Relaxed structures from a DFT study of these cases:
- (3-aminopropyl)triethoxysilane adsorbed on methylated amorphous SiO2 (a model of SiOCH), with 2.8 Si-CH3 and 1.4 OH per nm²
- the reaction O-H* + APTES → O-Si(OEt)2(C3H8N)* + EtOH (APTES = (3-aminopropyl)triethoxysilane) on methylated amorphous SiO2 (a model of SiOCH), with 2.8 Si-CH3 and 1.4 OH per nm²
- the reaction APTES → C9H22NO3Si* + H* (by N-H scission, opening one of the surface's Si-O bonds; APTES = (3-aminopropyl)triethoxysilane) on methylated amorphous SiO2 (a model of SiOCH), with 2.8 Si-CH3 and 1.4 OH per nm²
- the reaction OH* + APTES → C9H22NO3Si* + H2O (APTES = (3-aminopropyl)triethoxysilane) on methylated amorphous SiO2 (a model of SiOCH), with 2.8 Si-CH3 and 1.4 OH per nm²

They can include metastable forms and reference structures, such as a clean host or a free molecule. Learned potentials proposed many of the starting structures, and made any amorphous part.

A slab (C13H43NO59Si30), relaxed in r2SCAN+rVV10 with the first 34 atoms held:
146
Lattice="12.0481 0 0 -0.1842 12.0409 0 0 0 35" pbc="T T F"
H 6.495 8.504 6
H 1.397 2.37 6.221
H 5.891 4.253 6.189
H 11.44 11.547 6.236
O 0.269 11.59 6.618
O 0.771 2.226 6.933
O 8.161 3.645 7.092
H 10.634 4.226 7.212
Si 6.606 3.958 7.436
Si 6.571 8.685 7.449
Si 0.771 0.764 7.654
O 7.192 10.182 7.744
H 2.94 4.14 7.884
Si 9.444 3.98 8.027
O 5.941 2.668 8.148
O 7.549 7.546 8.092
O 5.076 8.57 8.086
O 2.237 0.405 8.21
O 6.488 5.182 8.481
O 9.145 0.083 8.704
O 11.695 0.874 8.784
O 9.067 5.368 8.81
O 3.884 10.753 8.875
O 9.703 2.679 8.951
Si 7.654 6.183 8.968
Si 7.948 10.878 9
Si 3.326 0.06 9.346
Si 10.2 1.178 9.301
Si 4.285 9.267 9.312
O 8.806 9.659 9.647
O 2.968 8.441 9.835
O 6.863 11.426 10.101
O 5.329 9.28 10.562
O 2.308 11.819 10.685
Si 3.018 4.299 9.331
O 2.998 5.891 9.488
O 4.473 1.166 9.666
Si 5.373 2.516 9.677
O 4.386 3.747 9.991
O 1.804 3.586 10.14
O 7.287 6.472 10.508
Si 2.841 7.029 10.594
O 6.532 2.634 10.832
O 10.331 1.081 10.901
Si 9.202 9.473 11.211
O 1.405 6.799 11.319
O 11.723 3.26 11.535
O 10.687 10.003 11.463
O 4.127 7.041 11.596
Si 1.29 3.316 11.65
O 9.01 7.958 11.716
Si 7.1 11.466 11.716
Si 10.476 2.314 11.938
O 9.054 3.147 11.884
Si 7.658 7.093 11.944
Si 4.966 8.41 11.922
O 7.946 0.845 12.042
Si 1.999 0.294 12.126
Si 7.589 2.407 12.053
O 8.178 10.345 12.095
O 1.955 1.932 12.22
O 0.314 11.825 12.31
O 6.404 7.976 12.52
O 1.685 4.568 12.637
Si 1.165 6.12 12.781
Si 11.448 10.585 12.764
O 5.879 11.283 12.762
O 3.981 9.264 12.874
O 7.952 5.944 13.013
O 0.325 9.342 13.228
O 2.738 11.632 13.257
O 10.804 1.79 13.415
O 11.719 6.097 13.415
O 7.116 2.73 13.572
H 9.253 3.924 13.696
O 1.943 7.167 13.771
O 10.428 11.2 13.867
H 3.703 2.981 14.024
Si 3.356 10.299 13.957
Si 1.143 8.493 14.339
Si 5.979 11.249 14.429
Si 10.387 0.66 14.518
Si 8.502 5.786 14.539
O 9.242 4.329 14.574
H 1.239 2.62 14.659
H 7.009 9.08 14.734
H 8.263 10.317 14.722
O 8.815 0.923 14.791
Si 7.461 1.822 14.931
Si 11.249 6.548 14.949
O 9.664 6.896 14.862
O 2.267 9.516 14.88
O 6.268 0.719 14.981
H 4.078 5.223 14.962
O 4.526 10.743 14.954
C 3.758 3.088 15.113
H 2.413 4.782 15.127
C 7.255 10.092 15.062
H 3.095 1.057 15.331
H 4.79 2.866 15.389
O 0.038 7.909 15.364
C 3.413 4.532 15.494
H 6.309 5.32 15.521
N 1.42 2.291 15.605
C 7.134 5.996 15.741
H 6.759 7.021 15.686
H 0.105 1.271 15.808
C 2.863 2.031 15.761
O 11.244 0.827 15.851
H 11.305 4.287 15.931
H 3.937 7.715 16.134
H 1.173 3.06 16.223
C 11.619 5.285 16.234
H 7.241 10.112 16.155
C 7.475 2.714 16.532
H 0.63 5.287 16.49
H 6.605 3.347 16.705
H 8.382 3.302 16.65
H 3.059 1.965 16.833
H 7.452 5.811 16.768
H 11.073 5.547 17.146
C 3.961 7.607 17.225
H 7.471 1.933 17.299
Si 3.438 4.953 17.293
H 4.995 7.381 17.515
O 3.11 6.523 17.61
H 2.443 9.07 17.624
H 4.082 9.722 17.558
O 4.922 4.543 17.845
C 3.482 8.874 17.89
O 2.242 4.12 18.038
H 11.806 3.422 18.627
H 1.087 5.515 19.033
H 3.555 8.788 18.976
C 1.515 4.522 19.2
C 5.319 4.636 19.211
H 6.367 4.95 19.221
H 5.753 2.54 19.405
C 0.44 3.499 19.475
H 0.879 2.515 19.646
H 4.74 5.418 19.721
H 4.115 2.983 19.897
C 5.158 3.303 19.909
H 2.201 4.599 20.054
H 11.911 3.782 20.358
H 5.49 3.372 20.948

A slab (C13H43NO59Si30), relaxed in r2SCAN+rVV10 with the first 34 atoms held:
146
Lattice="12.0481 0 0 -0.1842 12.0409 0 0 0 35" pbc="T T F"
H 6.495 8.504 6
H 1.397 2.37 6.221
H 5.891 4.253 6.189
H 11.44 11.547 6.236
O 0.269 11.59 6.618
O 0.771 2.226 6.933
O 8.161 3.645 7.092
H 10.634 4.226 7.212
Si 6.606 3.958 7.436
Si 6.571 8.685 7.449
Si 0.771 0.764 7.654
O 7.192 10.182 7.744
H 2.94 4.14 7.884
Si 9.444 3.98 8.027
O 5.941 2.668 8.148
O 7.549 7.546 8.092
O 5.076 8.57 8.086
O 2.237 0.405 8.21
O 6.488 5.182 8.481
O 9.145 0.083 8.704
O 11.695 0.874 8.784
O 9.067 5.368 8.81
O 3.884 10.753 8.875
O 9.703 2.679 8.951
Si 7.654 6.183 8.968
Si 7.948 10.878 9
Si 3.326 0.06 9.346
Si 10.2 1.178 9.301
Si 4.285 9.267 9.312
O 8.806 9.659 9.647
O 2.968 8.441 9.835
O 6.863 11.426 10.101
O 5.329 9.28 10.562
O 2.308 11.819 10.685
Si 3.011 4.298 9.331
O 3 5.892 9.478
O 4.474 1.165 9.664
Si 5.367 2.517 9.672
O 4.38 3.746 9.99
O 1.796 3.597 10.147
O 7.301 6.469 10.514
Si 2.846 7.026 10.587
O 6.533 2.639 10.817
O 10.326 1.084 10.903
Si 9.209 9.48 11.209
O 1.41 6.802 11.311
O 11.721 3.26 11.541
O 10.694 10.013 11.461
O 4.136 7.034 11.586
Si 1.29 3.313 11.662
O 9.019 7.968 11.718
Si 7.1 11.466 11.714
Si 10.471 2.32 11.939
O 9.046 3.15 11.884
Si 7.671 7.097 11.948
Si 4.969 8.404 11.918
O 7.931 0.85 12.045
Si 7.579 2.413 12.042
Si 2.007 0.295 12.132
O 8.188 10.355 12.095
O 1.961 1.928 12.207
O 0.324 11.818 12.331
O 6.409 7.973 12.518
O 1.683 4.57 12.642
Si 1.163 6.116 12.768
Si 11.443 10.587 12.771
O 5.879 11.262 12.756
O 3.974 9.253 12.865
O 7.991 5.967 13.03
O 0.295 9.332 13.256
O 2.75 11.631 13.262
O 10.786 1.796 13.417
O 11.708 6.132 13.385
O 7.077 2.746 13.549
H 9.238 3.91 13.706
O 1.945 7.154 13.766
O 10.409 11.201 13.868
Si 3.359 10.289 13.952
H 4.42 3.666 14.34
Si 1.146 8.475 14.334
Si 5.981 11.236 14.42
Si 10.354 0.67 14.505
H 2.854 2.858 14.483
O 9.223 4.307 14.588
Si 8.514 5.778 14.562
H 7.056 9.089 14.722
H 8.281 10.352 14.735
O 8.784 0.964 14.774
Si 7.415 1.84 14.908
O 9.7 6.845 14.944
O 2.265 9.506 14.874
O 6.248 0.711 14.959
C 3.77 3.106 15.018
Si 11.291 6.5 14.955
O 4.538 10.708 14.951
C 7.276 10.102 15.062
H 4.281 2.178 15.283
O 0.061 7.885 15.388
H 6.279 5.351 15.455
C 7.109 6.007 15.724
H 6.755 7.038 15.664
O 11.228 0.834 15.827
H 11.477 4.187 15.782
H 2.986 4.872 15.969
C 11.772 5.176 16.133
H 7.24 10.113 16.155
H 3.201 0.115 16.324
H 1.502 0.512 16.333
C 3.449 3.921 16.251
H 0.802 5.17 16.307
H 11.288 12.035 16.349
C 7.361 2.748 16.499
H 8.17 3.466 16.595
H 6.401 3.239 16.662
H 4.357 4.153 16.82
H 7.385 5.808 16.76
H 11.854 9.874 16.798
C 2.354 0.313 16.989
O 2.523 3.252 17.104
H 11.29 5.345 17.1
H 7.475 2.001 17.289
H 2.136 10.207 17.307
N 11.58 10.724 17.284
H 6.339 0.177 17.65
H 10.657 10.538 17.663
Si 2.79 1.861 17.913
C 1.901 11.118 17.869
H 4.692 11.271 17.892
O 4.389 1.911 18.3
C 0.474 11.008 18.385
C 5.455 11.859 18.404
H 2.561 11.109 18.742
H 0.713 4.273 18.892
H 0.174 11.948 18.851
H 5.99 11.201 19.094
C 5.035 0.983 19.164
H 0.433 10.224 19.151
O 1.868 1.87 19.265
H 5.821 1.534 19.691
H 4.33 0.621 19.924
C 0.657 3.864 19.9
H 11.781 3.289 19.989
H 2.785 3.553 20.074
C 1.855 2.978 20.166
H 0.624 4.688 20.616
H 1.819 2.567 21.179

A slab (C13H43NO59Si30), relaxed in r2SCAN+rVV10 with the first 34 atoms held:
146
Lattice="12.0481 0 0 -0.1842 12.0409 0 0 0 35" pbc="T T F"
H 6.495 8.504 6
H 1.397 2.37 6.221
H 5.891 4.253 6.189
H 11.44 11.547 6.236
O 0.269 11.59 6.618
O 0.771 2.226 6.933
O 8.161 3.645 7.092
H 10.634 4.226 7.212
Si 6.606 3.958 7.436
Si 6.571 8.685 7.449
Si 0.771 0.764 7.654
O 7.192 10.182 7.744
H 2.94 4.14 7.884
Si 9.444 3.98 8.027
O 5.941 2.668 8.148
O 7.549 7.546 8.092
O 5.076 8.57 8.086
O 2.237 0.405 8.21
O 6.488 5.182 8.481
O 9.145 0.083 8.704
O 11.695 0.874 8.784
O 9.067 5.368 8.81
O 3.884 10.753 8.875
O 9.703 2.679 8.951
Si 7.654 6.183 8.968
Si 7.948 10.878 9
Si 3.326 0.06 9.346
Si 10.2 1.178 9.301
Si 4.285 9.267 9.312
O 8.806 9.659 9.647
O 2.968 8.441 9.835
O 6.863 11.426 10.101
O 5.329 9.28 10.562
O 2.308 11.819 10.685
Si 3.014 4.303 9.326
O 3.02 5.898 9.456
O 4.475 1.162 9.66
Si 5.363 2.515 9.669
O 4.376 3.742 9.991
O 1.788 3.62 10.14
O 7.314 6.463 10.518
Si 2.855 7.021 10.575
O 6.532 2.631 10.808
O 10.325 1.092 10.905
Si 9.21 9.488 11.212
O 1.414 6.782 11.287
O 11.721 3.269 11.538
O 10.686 10.041 11.48
O 4.145 7.023 11.573
Si 1.293 3.318 11.653
O 9.03 7.973 11.719
Si 7.094 11.468 11.714
Si 10.463 2.339 11.929
O 9.034 3.159 11.872
Si 4.977 8.392 11.913
Si 7.572 2.414 12.036
Si 7.687 7.094 11.95
Si 2.015 0.297 12.139
O 7.93 0.85 12.059
O 8.179 10.353 12.095
O 1.97 1.933 12.182
O 0.328 11.831 12.359
O 6.418 7.962 12.515
O 1.691 4.567 12.646
O 5.867 11.265 12.746
Si 1.16 6.117 12.751
Si 11.431 10.612 12.796
O 3.987 9.23 12.867
O 8.017 5.968 13.036
O 2.769 11.606 13.236
O 0.246 9.348 13.31
O 10.758 1.835 13.421
O 11.699 6.112 13.353
O 7.057 2.758 13.536
O 1.927 7.171 13.739
H 9.207 3.879 13.754
Si 3.365 10.273 13.941
O 10.384 11.245 13.88
Si 1.127 8.476 14.356
Si 5.968 11.245 14.409
Si 10.323 0.71 14.503
H 2.501 2.89 14.642
O 9.158 4.273 14.635
Si 8.505 5.771 14.578
H 7.085 9.121 14.701
H 8.287 10.405 14.726
O 8.767 1.02 14.82
O 6.216 0.725 14.937
Si 7.369 1.865 14.905
Si 11.311 6.454 14.938
O 2.269 9.497 14.863
O 4.542 10.687 14.947
O 9.72 6.794 14.974
C 7.285 10.136 15.049
N 2.122 2.218 15.298
H 1.113 2.33 15.309
H 6.232 5.466 15.439
O 0.069 7.822 15.39
H 11.438 4.126 15.735
C 7.097 6.066 15.724
H 6.808 7.118 15.67
O 11.218 0.901 15.821
C 11.844 5.088 16.049
H 0.888 5.027 16.054
H 7.251 10.14 16.142
H 2.167 11.917 16.089
H 11.577 0.091 16.253
H 2.907 7.181 16.396
H 10.301 9.521 16.392
C 7.221 2.774 16.493
H 6.312 3.374 16.528
H 3.755 2.286 16.576
C 2.668 2.413 16.637
H 8.079 3.407 16.7
H 7.353 5.842 16.76
O 11.861 10.687 17.008
H 2.48 3.418 17.052
H 11.523 5.277 17.076
H 3.739 9.417 17.093
C 2.269 11.984 17.177
H 7.145 2.018 17.279
C 10.708 9.883 17.338
H 4.349 7.009 17.405
C 3.305 7.331 17.401
H 3.329 11.793 17.382
H 9.339 11.543 17.518
C 2.09 1.375 17.594
H 1.002 1.507 17.619
C 3.205 8.783 17.808
H 11.036 9.01 17.909
O 1.834 9.163 17.868
Si 1.199 10.666 17.902
H 2.743 6.699 18.092
C 9.686 10.692 18.107
H 8.824 10.064 18.343
H 2.445 1.576 18.608
H 3.662 8.927 18.797
H 10.115 11.064 19.037
O 0.715 10.963 19.443
H 3.369 11.229 20.043
H 1.662 9.434 20.462
C 1.409 10.493 20.592
C 2.657 11.308 20.869
H 2.589 0.32 21
H 0.714 10.568 21.432
H 3.152 10.954 21.776

A slab (C13H43NO59Si30), relaxed in r2SCAN+rVV10 with the first 34 atoms held:
146
Lattice="12.0481 0 0 -0.1842 12.0409 0 0 0 35" pbc="T T F"
H 6.495 8.504 6
H 1.397 2.37 6.221
H 5.891 4.253 6.189
H 11.44 11.547 6.236
O 0.269 11.59 6.618
O 0.771 2.226 6.933
O 8.161 3.645 7.092
H 10.634 4.226 7.212
Si 6.606 3.958 7.436
Si 6.571 8.685 7.449
Si 0.771 0.764 7.654
O 7.192 10.182 7.744
H 2.94 4.14 7.884
Si 9.444 3.98 8.027
O 5.941 2.668 8.148
O 7.549 7.546 8.092
O 5.076 8.57 8.086
O 2.237 0.405 8.21
O 6.488 5.182 8.481
O 9.145 0.083 8.704
O 11.695 0.874 8.784
O 9.067 5.368 8.81
O 3.884 10.753 8.875
O 9.703 2.679 8.951
Si 7.654 6.183 8.968
Si 7.948 10.878 9
Si 3.326 0.06 9.346
Si 10.2 1.178 9.301
Si 4.285 9.267 9.312
O 8.806 9.659 9.647
O 2.968 8.441 9.835
O 6.863 11.426 10.101
O 5.329 9.28 10.562
O 2.308 11.819 10.685
Si 3.016 4.3 9.33
O 3.016 5.894 9.477
O 4.475 1.162 9.663
Si 5.369 2.513 9.672
O 4.383 3.742 9.993
O 1.796 3.598 10.138
O 7.306 6.464 10.516
Si 2.843 7.026 10.588
O 6.538 2.624 10.816
O 10.332 1.093 10.905
Si 9.208 9.478 11.207
O 1.406 6.787 11.301
O 10.693 10.021 11.443
O 11.731 3.269 11.552
O 4.13 7.039 11.594
Si 1.302 3.324 11.659
O 9.024 7.965 11.718
Si 7.101 11.467 11.715
Si 10.476 2.333 11.937
O 9.047 3.156 11.878
Si 4.97 8.405 11.92
Si 7.587 2.41 12.04
Si 7.676 7.093 11.95
Si 2.006 0.302 12.128
O 7.946 0.845 12.064
O 8.179 10.345 12.091
O 1.972 1.935 12.198
O 0.318 11.839 12.336
O 6.41 7.966 12.518
O 1.716 4.578 12.629
Si 1.181 6.121 12.778
Si 11.426 10.608 12.756
O 5.875 11.279 12.753
O 3.99 9.264 12.873
O 7.999 5.964 13.035
O 0.269 9.366 13.271
O 2.755 11.641 13.253
O 10.772 1.819 13.428
O 11.731 6.107 13.403
O 7.081 2.752 13.546
O 1.946 7.212 13.727
H 9.244 3.902 13.75
O 10.348 11.229 13.807
Si 3.363 10.302 13.952
Si 1.137 8.504 14.334
Si 5.976 11.252 14.417
Si 10.342 0.668 14.49
H 3.006 2.361 14.612
O 9.186 4.295 14.631
H 3.602 4.684 14.592
Si 8.517 5.788 14.571
H 7.066 9.114 14.7
H 8.283 10.381 14.731
O 8.807 1.027 14.861
Si 7.404 1.866 14.917
O 9.714 6.839 14.935
O 2.259 9.536 14.87
O 6.247 0.729 14.955
Si 11.308 6.504 14.966
O 4.535 10.731 14.954
C 7.277 10.125 15.053
H 1.471 2.785 15.345
H 6.262 5.432 15.448
O 0.07 7.887 15.381
N 3.153 4.852 15.486
C 2.503 2.5 15.576
C 7.115 6.051 15.731
H 6.803 7.097 15.69
H 2.025 0.407 15.762
O 11.304 0.607 15.765
H 3.645 5.618 15.93
H 11.34 4.25 15.951
H 0.845 5.1 16.109
H 7.244 10.122 16.145
C 11.806 5.211 16.163
C 3.178 3.646 16.311
C 2.534 1.179 16.352
H 11.532 1.291 16.425
H 3.569 0.831 16.453
C 7.269 2.784 16.499
H 4.191 3.325 16.605
H 6.346 3.361 16.555
H 8.111 3.446 16.674
H 7.383 5.823 16.764
H 0.773 10.745 16.909
H 2.643 3.861 17.242
H 11.54 5.513 17.178
H 7.235 2.036 17.296
H 2.882 9.641 17.646
H 1.538 8.49 17.666
O 0.27 1.878 17.863
Si 1.754 1.161 18.032
H 10.072 3.264 18.008
C 0.952 10.532 17.968
C 1.935 9.396 18.128
H 4.91 0.907 18.45
H -0.014 10.277 18.416
O 1.451 11.694 18.639
H 10.733 0.971 18.818
C 11.381 1.844 18.954
H 5.135 2.572 18.999
C 10.573 3.12 18.967
H 11.219 3.98 19.149
O 2.517 2.016 19.194
H 2.117 9.2 19.186
C 4.904 1.557 19.327
H 9.815 3.079 19.752
H 11.921 1.718 19.897
H 5.692 1.218 20.002
C 3.562 1.517 20.028
H 3.322 0.499 20.346
H 3.581 2.153 20.916

A slab (C13H43NO59Si30), relaxed in r2SCAN+rVV10 with the first 34 atoms held:
146
Lattice="12.0481 0 0 -0.1842 12.0409 0 0 0 35" pbc="T T F"
H 6.495 8.504 6
H 1.397 2.37 6.221
H 5.891 4.253 6.189
H 11.44 11.547 6.236
O 0.269 11.59 6.618
O 0.771 2.226 6.933
O 8.161 3.645 7.092
H 10.634 4.226 7.212
Si 6.606 3.958 7.436
Si 6.571 8.685 7.449
Si 0.771 0.764 7.654
O 7.192 10.182 7.744
H 2.94 4.14 7.884
Si 9.444 3.98 8.027
O 5.941 2.668 8.148
O 7.549 7.546 8.092
O 5.076 8.57 8.086
O 2.237 0.405 8.21
O 6.488 5.182 8.481
O 9.145 0.083 8.704
O 11.695 0.874 8.784
O 9.067 5.368 8.81
O 3.884 10.753 8.875
O 9.703 2.679 8.951
Si 7.654 6.183 8.968
Si 7.948 10.878 9
Si 3.326 0.06 9.346
Si 10.2 1.178 9.301
Si 4.285 9.267 9.312
O 8.806 9.659 9.647
O 2.968 8.441 9.835
O 6.863 11.426 10.101
O 5.329 9.28 10.562
O 2.308 11.819 10.685
Si 3.022 4.3 9.331
O 3.016 5.894 9.472
O 4.471 1.165 9.664
Si 5.371 2.513 9.673
O 4.389 3.747 9.99
O 1.811 3.597 10.154
O 7.303 6.464 10.516
Si 2.849 7.024 10.583
O 6.532 2.623 10.821
O 10.326 1.086 10.902
Si 9.198 9.48 11.214
O 1.406 6.782 11.289
O 11.724 3.263 11.525
O 10.673 10.031 11.483
O 4.129 7.038 11.591
Si 1.291 3.319 11.662
O 9.016 7.965 11.719
Si 7.093 11.469 11.716
Si 10.465 2.333 11.924
O 9.04 3.158 11.862
Si 4.967 8.407 11.921
Si 7.583 2.41 12.045
Si 7.671 7.091 11.952
Si 1.996 0.289 12.126
O 7.941 0.845 12.06
O 8.165 10.343 12.097
O 1.957 1.929 12.227
O 0.309 11.832 12.328
O 6.405 7.965 12.519
O 1.677 4.568 12.655
O 5.862 11.28 12.746
Si 1.152 6.122 12.756
Si 11.42 10.612 12.792
O 3.974 9.265 12.862
O 7.996 5.962 13.035
O 0.27 9.36 13.282
O 2.73 11.636 13.269
O 10.767 1.827 13.409
O 11.694 6.124 13.362
O 7.094 2.751 13.553
O 1.927 7.175 13.739
H 9.23 3.888 13.756
O 10.398 11.252 13.883
Si 3.352 10.292 13.956
Si 1.13 8.486 14.341
Si 5.967 11.254 14.412
Si 10.359 0.717 14.53
H 1.867 1.843 14.554
O 9.185 4.292 14.632
Si 8.498 5.775 14.576
H 7.052 9.112 14.702
H 8.271 10.381 14.735
O 8.796 0.994 14.848
O 6.237 0.731 14.943
Si 7.409 1.854 14.924
Si 11.29 6.492 14.937
O 2.264 9.504 14.873
O 4.527 10.728 14.947
O 9.701 6.822 14.952
C 7.263 10.124 15.051
H 6.236 5.443 15.442
O 0.06 7.858 15.379
N 1.63 1.935 15.537
H 0.151 1.295 15.729
H 1.588 2.936 15.71
C 7.097 6.046 15.731
H 6.799 7.096 15.696
O 11.252 0.913 15.836
H 11.464 4.173 15.763
H 3.692 1.585 15.966
H 0.87 5.145 16.131
C 11.825 5.151 16.081
H 7.22 10.127 16.143
H 2.591 0.251 16.321
C 2.701 1.336 16.362
C 7.27 2.76 16.513
H 6.349 3.34 16.569
H 8.118 3.41 16.708
H 7.359 5.811 16.763
H 11.465 10.257 16.901
H 9.727 9.965 16.981
H 11.459 5.339 17.093
H 3.955 9.461 17.232
H 7.227 2 17.298
H 1.549 8.786 17.37
C 10.641 10.026 17.577
C 2.595 1.812 17.803
H 2.672 2.908 17.807
H 0.435 1.572 17.88
H 10.823 9.048 18.027
O 1.756 10.732 17.964
H 10.535 0.03 18.171
C 3.526 9.111 18.171
C 2.032 9.347 18.174
H 3.472 1.447 18.346
H 3.746 8.047 18.285
C 1.303 1.383 18.518
C 10.5 11.093 18.642
H 4 9.654 18.991
H 1.584 9.003 19.115
Si 1.078 11.672 19.122
H 9.635 10.889 19.278
H 1.156 2 19.411
O 11.629 11.146 19.518
O 1.938 11.615 20.508
H 2.59 9.803 21.24
H 0.882 10.17 21.546
C 1.888 10.602 21.506
C 2.264 11.201 22.842
H 3.263 11.635 22.797
H 1.56 11.986 23.118
H 2.253 10.434 23.619

A slab (C13H43NO59Si30), relaxed in r2SCAN+rVV10 with the first 34 atoms held:
146
Lattice="12.0481 0 0 -0.1842 12.0409 0 0 0 35" pbc="T T F"
H 6.495 8.504 6
H 1.397 2.37 6.221
H 5.891 4.253 6.189
H 11.44 11.547 6.236
O 0.269 11.59 6.618
O 0.771 2.226 6.933
O 8.161 3.645 7.092
H 10.634 4.226 7.212
Si 6.606 3.958 7.436
Si 6.571 8.685 7.449
Si 0.771 0.764 7.654
O 7.192 10.182 7.744
H 2.94 4.14 7.884
Si 9.444 3.98 8.027
O 5.941 2.668 8.148
O 7.549 7.546 8.092
O 5.076 8.57 8.086
O 2.237 0.405 8.21
O 6.488 5.182 8.481
O 9.145 0.083 8.704
O 11.695 0.874 8.784
O 9.067 5.368 8.81
O 3.884 10.753 8.875
O 9.703 2.679 8.951
Si 7.654 6.183 8.968
Si 7.948 10.878 9
Si 3.326 0.06 9.346
Si 10.2 1.178 9.301
Si 4.285 9.267 9.312
O 8.806 9.659 9.647
O 2.968 8.441 9.835
O 6.863 11.426 10.101
O 5.329 9.28 10.562
O 2.308 11.819 10.685
Si 3.013 4.297 9.331
O 3.005 5.892 9.476
O 4.474 1.164 9.663
Si 5.369 2.515 9.673
O 4.381 3.745 9.991
O 1.796 3.596 10.144
O 7.298 6.468 10.514
Si 2.846 7.026 10.584
O 6.531 2.631 10.822
O 10.323 1.081 10.902
Si 9.204 9.48 11.211
O 1.405 6.802 11.299
O 11.72 3.255 11.536
O 10.684 10.021 11.471
O 4.132 7.035 11.588
Si 1.288 3.313 11.657
O 9.015 7.966 11.718
Si 7.096 11.465 11.714
Si 10.467 2.32 11.936
O 9.044 3.151 11.873
Si 7.666 7.096 11.948
Si 4.965 8.405 11.918
Si 7.583 2.409 12.044
Si 2.005 0.299 12.13
O 7.935 0.844 12.055
O 8.18 10.35 12.097
O 1.966 1.933 12.208
O 0.317 11.832 12.322
O 6.404 7.973 12.519
O 1.675 4.573 12.635
O 5.87 11.263 12.749
Si 1.155 6.119 12.756
Si 11.445 10.599 12.772
O 3.968 9.255 12.863
O 7.978 5.963 13.031
O 0.312 9.347 13.239
O 2.74 11.63 13.263
O 10.771 1.802 13.417
O 11.699 6.139 13.368
O 7.096 2.743 13.555
H 9.222 3.908 13.745
O 1.942 7.156 13.752
O 10.429 11.211 13.89
Si 3.357 10.292 13.952
H 4.59 4.001 14.131
H 3.079 3.096 14.284
Si 1.146 8.478 14.319
Si 5.978 11.238 14.414
Si 10.37 0.681 14.524
O 9.183 4.311 14.622
Si 8.498 5.793 14.566
H 7.063 9.095 14.705
H 8.281 10.364 14.721
O 8.803 0.974 14.819
C 3.953 3.451 14.829
O 6.251 0.714 14.947
Si 7.423 1.84 14.919
Si 11.28 6.516 14.936
O 9.691 6.86 14.919
O 2.263 9.505 14.877
O 4.536 10.711 14.948
C 7.277 10.107 15.049
H 4.511 2.583 15.184
H 6.242 5.466 15.437
O 0.054 7.896 15.366
H 3.053 5.251 15.598
C 7.108 6.056 15.738
H 6.818 7.108 15.734
O 11.267 0.878 15.826
H 11.371 4.222 15.807
C 3.526 4.339 15.976
H 3.542 0.695 16.14
H 1.796 0.821 16.135
C 11.746 5.196 16.119
H 7.246 10.115 16.142
H 0.78 5.122 16.238
H 11.702 0.098 16.314
C 7.316 2.753 16.505
H 6.448 3.411 16.534
H 4.394 4.648 16.574
H 8.217 3.326 16.713
H 0.447 10.133 16.694
C 2.668 0.77 16.795
O 2.575 3.708 16.829
H 7.375 5.785 16.76
H 11.324 5.422 17.102
H 2.742 10.683 17.13
N 0.076 10.91 17.232
H 7.173 2.006 17.29
Si 2.841 2.361 17.723
H 11.275 10.56 17.663
C 2.42 11.564 17.694
H 11.426 2.498 17.793
O 4.377 2.36 18.299
C 1.047 11.281 18.285
H 3.129 11.664 18.522
H 0.939 4.295 18.612
H 0.851 0.128 18.794
C 11.457 2.793 18.843
O 1.802 2.453 18.981
H 10.66 3.52 19.022
H 5.801 3.665 18.954
H 1.14 10.481 19.029
C 0.753 3.392 19.199
C 4.807 3.321 19.261
H 4.141 4.194 19.256
H 11.254 1.912 19.456
H 0.784 3.664 20.259
H 5.523 1.841 20.647
C 4.858 2.706 20.643
H 3.863 2.38 20.946
H 5.227 3.431 21.372
